Relaxed structures from a DFT study of gaseous Ge(O)Me; name: methyloxogermanium

They can include metastable forms and fragments. An ion may have rearranged or come apart. Learned potentials proposed many of the starting structures.

The neutral form of Ge(O)Me (1 C, 1 Ge, 3 H and 1 O atoms, doublet), relaxed in ωB97X-D3(BJ):
6
pbc="F F F"
Ge -0.314 0.117 1.369
O -0.794 -1.393 1.819
C 0.213 0.312 -0.55
H -0.649 0.002 -1.144
H 1.045 -0.375 -0.717
H 0.499 1.337 -0.778

The cation of Ge(O)Me (1 C, 1 Ge, 3 H and 1 O atoms, charge +1, singlet), relaxed in ωB97X-D3(BJ):
6
pbc="F F F"
Ge -0.501 -0.895 -0.554
O -1.184 -2.109 -1.306
C 0.318 0.567 0.351
H 1.046 0.144 1.048
H 0.798 1.187 -0.411
H -0.477 1.106 0.872

The anion of Ge(O)Me (1 C, 1 Ge, 3 H and 1 O atoms, charge -1, singlet), relaxed in ωB97X-D3(BJ):
6
pbc="F F F"
Ge -0.688 0.03 1.361
O -0.351 -1.593 1.682
C 0.149 0.343 -0.504
H -0.633 0.614 -1.228
H 0.656 -0.569 -0.839
H 0.867 1.175 -0.472
